Relaxed structures from a DFT study of an O vacancy near the interface of monoclinic HfO2(001) on amorphous SiO2

They can include metastable forms and reference structures, such as a clean host or a free molecule. Learned potentials proposed many of the starting structures, and made any amorphous part.

A periodic cell (Hf100O355Si78), relaxed in HSE06:
533
Lattice="11.5873 11.5557 0 -11.3424 11.5557 0 0 0 26.6217" pbc="T T T"
O -0.967 1.828 0.111
O 0.528 4.076 0.057
O 2.875 8.639 0.096
O -3.53 8.818 0.104
O 7.94 8.836 0.109
O -8.012 11.32 0.092
O 3.452 11.318 0.099
O -0.847 13.371 0.105
O 0.639 15.629 0.054
O 2.998 20.196 0.09
O 1.182 6.728 0.222
O 1.297 18.29 0.208
O -5.189 15.702 0.311
O 6.271 15.705 0.316
O -1.831 5.285 0.534
O 0.584 9.3 0.515
O 2.897 13.846 0.515
O -8.561 13.85 0.514
O -1.711 16.851 0.528
O 0.71 20.861 0.51
O -3.89 11.81 0.613
O 7.577 11.813 0.627
Hf -5.776 11.394 0.665
Hf 5.686 11.405 0.686
O -6.014 7.014 0.758
O 5.455 7.015 0.761
Hf 3.665 18.336 0.945
Hf 3.546 6.779 0.952
Hf -1.471 9.006 0.976
Hf -1.345 20.569 0.973
Hf 0.784 2.23 1.226
Hf 0.902 13.784 1.223
Hf -3.714 4.485 1.254
Hf -3.59 16.04 1.252
Hf -2.223 12.339 1.407
Hf 9.244 12.345 1.412
Hf -6.62 14.743 1.391
Hf 4.843 14.747 1.399
Hf 0.127 5.581 1.591
Hf -9.061 10.096 1.554
Hf 2.404 10.096 1.556
Hf 0.248 17.14 1.585
Hf -4.649 7.988 1.68
Hf 6.821 7.991 1.679
O 3.616 4.9 1.763
O -10.147 11.869 1.782
O 1.314 11.867 1.781
O -3.033 14.238 1.814
O 8.431 14.241 1.821
O 3.733 16.458 1.761
O -5.615 9.73 1.887
O 5.853 9.73 1.891
O -0.837 7.348 2.011
O -0.715 18.907 2.006
O -1.341 10.687 2.401
O 10.125 10.69 2.4
O -5.876 13.001 2.361
O 5.59 13.003 2.372
O 0.907 3.773 2.547
O -3.724 6.164 2.469
O 1.028 15.329 2.543
O -3.601 17.721 2.466
O -8.183 8.354 2.567
O 3.284 8.354 2.571
O -0.643 1.744 2.743
O -2.852 8.665 2.72
O 8.616 8.667 2.722
O -0.523 13.299 2.74
O 1.674 6.266 2.829
O -7.615 10.958 2.788
O 3.854 10.96 2.787
O -5.04 15.572 2.829
O 6.422 15.573 2.833
O 1.793 17.824 2.824
O -1.139 5.115 3.236
O -7.801 14.407 3.228
O 3.663 14.409 3.231
O -1.017 16.671 3.229
O 1.247 9.736 3.273
O -3.203 12.11 3.282
O 8.267 12.114 3.289
O 1.367 21.291 3.27
O -5.581 7.58 3.493
O 5.888 7.581 3.493
Hf 2.622 4.617 3.698
Hf -1.972 6.967 3.714
Hf -6.631 9.348 3.747
Hf 4.837 9.348 3.749
Hf -11.127 11.555 3.656
Hf 0.336 11.555 3.655
Hf -4.198 13.844 3.688
Hf 7.269 13.847 3.694
Hf 2.741 16.174 3.697
Hf -1.848 18.524 3.711
Hf -7.373 12.607 4.03
Hf 4.093 12.608 4.034
Hf 1.769 7.93 4.134
Hf -2.8 10.298 4.1
Hf 8.666 10.3 4.102
Hf 1.89 19.486 4.131
Hf -0.607 3.352 4.162
Hf -5.15 5.689 4.181
Hf -0.485 14.907 4.157
Hf -5.026 17.244 4.178
O -9.407 12.345 4.413
O 2.058 12.345 4.412
O -2.609 3.039 4.515
O 4.321 5.39 4.483
O -4.811 10.029 4.459
O 6.655 10.031 4.462
O -2.488 14.593 4.509
O 4.442 16.945 4.483
O -0.239 7.558 4.57
O -0.117 19.115 4.568
O -0.921 10.555 5.048
O 10.545 10.556 5.048
O -5.481 12.873 5.035
O 5.985 12.874 5.04
O 1.306 3.639 5.104
O -3.248 5.932 5.125
O 1.427 15.195 5.101
O -3.125 17.488 5.118
O -7.823 8.252 5.16
O 3.644 8.252 5.161
O -0.31 1.469 5.34
O -7.086 10.722 5.349
O -0.188 13.024 5.337
O 2.069 6.078 5.418
O -2.511 8.385 5.373
O 4.38 10.723 5.35
O -4.736 15.336 5.387
O 6.729 15.337 5.392
O 2.189 17.633 5.415
O -2.387 19.942 5.374
O 1.364 8.973 5.92
O -3.184 11.301 5.923
O 8.282 11.301 5.927
O -7.746 13.603 5.901
O 3.719 13.604 5.903
O 1.486 20.528 5.919
O -0.965 4.385 5.962
O -0.844 15.94 5.956
O -5.508 6.595 6.053
O 5.958 6.595 6.051
Hf 1.596 1.741 6.286
Hf -0.611 8.623 6.342
Hf -5.182 10.962 6.294
Hf 6.284 10.965 6.297
Hf 1.717 13.297 6.284
Hf -2.86 15.613 6.346
Hf -0.488 20.179 6.343
Hf -2.982 4.059 6.352
Hf 3.931 6.36 6.377
Hf 4.051 17.915 6.377
Hf -8.358 9.657 6.745
Hf 3.108 9.657 6.746
Hf -1.438 11.976 6.712
Hf 10.027 11.978 6.714
Hf -6.024 14.309 6.717
Hf 5.441 14.31 6.721
Hf 0.775 5.068 6.791
Hf -3.764 7.349 6.795
Hf 0.895 16.622 6.788
Hf -3.641 18.907 6.792
O -9.327 11.447 7.042
O 2.14 11.448 7.042
O 4.369 4.535 7.142
O -4.748 9.125 7.103
O 6.719 9.127 7.104
O -2.37 13.794 7.134
O 9.095 13.795 7.137
O 4.489 16.092 7.143
O -0.146 6.86 7.24
O -0.026 18.414 7.237
O -0.585 10.28 7.645
O -0.464 21.837 7.645
O 1.652 3.358 7.714
O -5.134 12.607 7.657
O 6.332 12.609 7.661
O 1.773 14.913 7.712
O -2.89 5.656 7.781
O -7.464 7.96 7.768
O 4.003 7.962 7.767
O -2.77 17.213 7.767
O -6.678 10.52 7.93
O 4.788 10.521 7.933
O 0.228 12.847 7.948
O 0.107 1.292 7.95
O 2.454 5.919 8.04
O -2.108 8.194 8.03
O -4.318 15.181 7.992
O 7.146 15.183 7.998
O 2.572 17.474 8.04
O -1.985 19.75 8.036
O 2.011 9.304 8.506
O -2.514 11.639 8.517
O 8.952 11.642 8.522
O -7.059 13.989 8.537
O 4.402 13.99 8.537
O 2.132 20.859 8.508
O -0.307 4.712 8.623
O -0.186 16.265 8.617
O -4.797 7.037 8.682
O 6.67 7.038 8.68
Hf -5.796 8.809 8.939
Hf 5.673 8.81 8.941
Hf -10.374 11.116 8.875
Hf 1.093 11.116 8.874
Hf -3.429 13.428 8.902
Hf 8.039 13.434 8.907
Hf 3.329 4.211 8.973
Hf 3.447 15.766 8.973
Hf -1.228 6.518 9.07
Hf -1.109 18.069 9.068
Hf -6.637 12.154 9.284
Hf 4.829 12.157 9.286
Hf 0.163 2.898 9.376
Hf -4.363 5.21 9.445
Hf -2.083 9.831 9.358
Hf 9.38 9.836 9.36
Hf 0.281 14.451 9.373
Hf -4.237 16.763 9.432
Hf 2.497 7.558 9.453
Hf 2.613 19.112 9.455
O -4.071 9.539 9.726
O 7.394 9.541 9.732
O -8.634 11.816 9.664
O 2.833 11.815 9.667
O -1.823 2.449 9.874
O 0.535 7.106 9.925
O -1.704 13.992 9.873
O -6.242 16.454 9.861
O 5.219 16.451 9.863
O 0.651 18.66 9.924
O -0.204 10.139 10.202
O -0.084 21.692 10.202
O 2.026 3.184 10.304
O -4.753 12.4 10.254
O 6.713 12.407 10.255
O 2.142 14.74 10.305
O -2.499 5.396 10.422
O -7.038 7.74 10.392
O 4.432 7.743 10.387
O -2.376 16.929 10.388
O 0.469 0.996 10.548
O -6.324 10.229 10.51
O 5.144 10.237 10.515
O 0.591 12.552 10.544
O -4.004 14.849 10.529
O 7.467 14.855 10.536
O 2.84 5.608 10.634
O 2.957 17.159 10.636
O -1.764 7.927 10.72
O -1.648 19.469 10.737
O 2.117 8.844 11.103
O -2.492 10.954 11.135
O 8.973 10.955 11.138
O -7.022 13.18 11.063
O 4.443 13.187 11.064
O 2.235 20.389 11.108
O -0.204 3.877 11.256
O -0.091 15.428 11.253
O -4.752 6.118 11.516
Hf -9.018 12.769 11.525
Hf 2.446 12.774 11.523
O -4.618 17.682 11.521
Hf -2.235 3.635 11.598
Hf 4.72 5.93 11.624
Hf -4.396 10.455 11.6
Hf 7.065 10.466 11.605
Hf -2.127 15.187 11.585
Hf 4.83 17.481 11.628
Hf 0.121 8.26 11.706
Hf 0.24 19.806 11.713
Hf -0.708 11.541 11.828
Hf 10.76 11.533 11.831
Hf -5.211 13.756 11.792
Hf 6.255 13.763 11.794
Hf -7.609 9.466 11.898
Hf 3.856 9.477 11.898
Hf 1.564 4.598 12.028
Hf 1.673 16.153 12.032
O -8.439 11.14 12.338
O 3.029 11.153 12.348
Hf -3.049 7.023 12.38
O -3.931 8.752 12.368
O 7.524 8.769 12.382
Hf -2.927 18.599 12.396
O -6.329 15.416 12.487
O 5.133 15.419 12.49
O 1.471 6.888 12.576
O 1.585 18.423 12.57
O -0.443 9.846 12.711
O -0.329 21.392 12.709
O 2.546 2.895 12.842
O -1.709 13.207 12.802
O 9.764 13.211 12.788
O 2.663 14.453 12.845
O -4.138 12.231 12.881
O 7.332 12.236 12.875
O -7.464 7.71 13.003
O 4.019 7.714 12.988
O -3.728 14.631 13.037
O 7.74 14.633 13.041
O -2.086 4.922 13.125
O -5.996 10.511 13.076
O 5.457 10.517 13.093
O 0.811 12.22 13.146
O -2.001 16.511 13.083
O -0.979 7.067 13.155
O -10.646 12.206 13.152
O -0.852 18.629 13.184
O 3.298 5.398 13.265
O 3.407 16.946 13.273
Si -7.342 14.668 13.539
Si 4.118 14.67 13.54
Si 2.731 6.89 13.583
O -6.563 13.16 13.592
O 4.895 13.161 13.597
Si -3.098 13.266 13.647
Si 8.379 13.266 13.637
Si 2.835 18.437 13.592
O 0.496 4.786 13.654
O 0.588 16.333 13.653
Si -0.849 5.595 13.947
Si -0.762 17.136 13.94
Si -6.303 11.613 14.223
Si 5.153 11.619 14.239
O 1.621 9.844 14.256
O 1.716 21.37 14.27
O -3.402 6.897 14.356
O -3.246 18.516 14.38
Si -10.635 11.28 14.467
Si 0.825 11.292 14.458
O -7.538 11.032 15.041
O 2.334 7.422 15.06
O -0.673 11.02 15.07
O 10.79 11.027 15.062
O 3.934 11.06 15.1
O -7.447 15.077 15.052
O 4.022 15.078 15.054
O 2.41 18.957 15.066
O 8.343 13.239 15.259
O -3.158 13.252 15.271
O -5.222 11.829 15.389
O 6.262 11.837 15.379
Si 1.615 8.805 15.511
O -2.511 9.093 15.479
O -0.947 16.919 15.537
Si 1.737 20.356 15.546
O -0.96 5.464 15.562
O 8.975 9.125 15.629
O -9.813 11.953 15.713
O 1.636 11.985 15.7
Si -3.242 7.652 15.752
Si -3.1 19.226 15.8
O 0.059 8.614 15.863
Si -1.122 9.734 15.96
O 0.2 20.229 16.004
Si -0.976 21.36 16.049
Si -4.467 12.965 16.237
Si 7.029 12.969 16.218
Si -8.541 11.116 16.284
Si 2.882 11.137 16.303
O -4.69 7.853 16.416
O 6.78 7.851 16.438
O -5.352 14.324 16.446
O 6.161 14.339 16.406
Si -6.754 15.157 16.494
Si 4.76 15.165 16.473
O -8.984 9.593 16.674
O 2.414 9.615 16.679
O 4.712 5.181 16.786
O 4.897 16.743 16.76
O -2.423 6.914 16.971
O -2.306 18.43 16.997
Si -1.15 5.932 17.096
Si -1.085 17.382 17.076
O -1.26 10.175 17.487
O 10.271 10.406 17.529
O -7.872 11.875 17.527
O -7.823 14.524 17.513
O 3.719 14.532 17.516
O 0.158 6.718 17.641
O 3.487 11.882 17.59
O 0.283 18.097 17.553
O -6.882 7.722 17.663
O 4.579 7.737 17.67
O -4.152 12.347 17.695
O 7.334 12.362 17.681
Si -5.366 8.312 17.791
Si 6.093 8.332 17.799
Si 4.183 6.183 17.949
O -5.122 9.896 17.879
O 6.343 9.917 17.869
Si 4.322 17.72 17.923
O 2.745 17.573 18.127
O -1.355 4.752 18.231
O 2.606 6.07 18.197
O -1.313 16.222 18.229
Si -8.238 13.222 18.354
Si 3.188 13.282 18.36
O 1.607 13.382 18.622
O 1.534 1.623 18.675
Si -4.422 11.09 18.712
Si 7.039 11.116 18.7
Si 1.215 6.555 18.847
Si 1.32 17.939 18.77
Si -1.391 10.628 19.012
Si 10.073 10.67 19.095
O -4.805 7.676 19.188
O 6.654 7.719 19.204
O -0.656 12.052 19.159
O 5.089 17.213 19.248
O 4.986 5.679 19.254
O -2.978 10.714 19.357
O 8.471 10.744 19.375
O 10.827 12.039 19.494
O 1.45 7.96 19.612
O 1.421 19.307 19.603
Si -0.693 4.476 19.718
Si 0.476 13.038 19.729
O -7.342 13.271 19.677
O 4.032 13.288 19.718
Si -0.622 15.946 19.702
O 0.778 16.761 19.733
O 0.612 5.434 19.847
O 5.942 11.434 19.834
Si 0.431 1.509 19.855
O -5.496 11.38 19.88
O -0.579 21.028 19.943
O -0.249 2.954 19.971
Si -5.327 6.412 20.05
O -0.609 9.588 19.975
O -0.303 14.406 20.039
Si 6.143 6.449 20.062
O -4.099 5.415 20.302
O -3.961 17.024 20.329
O -9.62 10.143 20.456
Si 0.856 20.509 20.492
Si 0.836 9.107 20.575
Si -6.502 12.343 20.686
Si 4.844 12.27 20.662
O -1.703 4.794 20.939
O -1.548 16.435 20.936
O 1.23 12.347 21.001
O -10.127 12.576 21.208
O 3.686 11.317 21.335
Si 2.068 10.999 21.441
Si -3.179 4.931 21.536
O -5.999 6.792 21.484
O 5.457 6.833 21.488
O -5.49 13.284 21.504
Si -9.246 11.252 21.591
O -7.641 11.557 21.564
O 5.766 13.175 21.624
Si -3.015 16.582 21.56
O 5.319 15.722 21.987
O -6.117 15.759 21.985
O 0.686 20.05 22.041
O 0.546 8.45 22.05
O 7.81 15.048 22.07
O -3.592 15.164 22.153
Si 6.303 14.493 22.37
Si -5.091 14.566 22.373
Si 5.03 5.705 22.567
Si 5.141 17.228 22.565
O -3.212 6.089 22.694
O -3.05 17.758 22.695
O -9.738 10.616 23.022
O 1.682 10.574 22.997
O 3.538 5.826 23.108
O 3.648 17.363 23.101
Si 0.729 9.295 23.418
Si 0.879 20.895 23.405
O -5.495 5.814 23.865
O -5.289 14.031 23.898
O 6.185 14.04 23.929
O -5.344 17.394 23.854
O -0.558 21.371 23.945
Si -4.088 6.56 23.991
O -0.704 9.772 23.966
Si -3.954 18.167 23.993
O -4.336 8.132 24.244
O 7.108 8.171 24.257
O -1.205 12.226 24.333
O 10.255 12.251 24.337
O -0.224 2.973 24.422
O 1.704 4.674 24.365
O -0.111 14.518 24.421
O 1.816 16.222 24.365
O -3.191 10.387 24.492
O 8.285 10.403 24.493
Si 3.213 5.171 24.561
O 1.33 8.382 24.605
O -7.816 12.983 24.589
O 3.659 12.974 24.596
Si 3.326 16.719 24.561
O 1.46 19.966 24.592
O -0.761 5.483 24.765
Si -1.666 10.74 24.804
Si 9.811 10.759 24.8
O -0.648 17.034 24.76
Si -6.539 13.983 24.898
Si 4.925 13.983 24.915
O -7.207 15.44 24.928
O 4.243 15.434 24.942
Si 0.331 4.348 25.07
Si 0.441 15.895 25.067
Si -0.369 1.603 25.214
Si -0.248 13.143 25.209
O -3.326 5.997 25.31
Si -4.192 9.381 25.286
Si 7.276 9.414 25.297
O -3.203 17.585 25.309
O 3.446 6.212 25.714
O -5.519 10.17 25.711
O 5.949 10.202 25.719
O -10.212 12.623 25.681
O 1.253 12.615 25.676
O 3.559 17.768 25.706
Si -1.788 6.193 25.783
Si -1.663 17.761 25.778
O -1.331 7.697 26.02
Si -8.576 12.647 25.983
Si 2.887 12.641 25.984
O -1.2 19.265 26.01
Si 1.378 8.206 26.203
Si 1.501 19.769 26.19
O -1.504 10.745 26.421
O 9.973 10.755 26.417
O -6.135 13.378 26.366
O 5.327 13.382 26.385
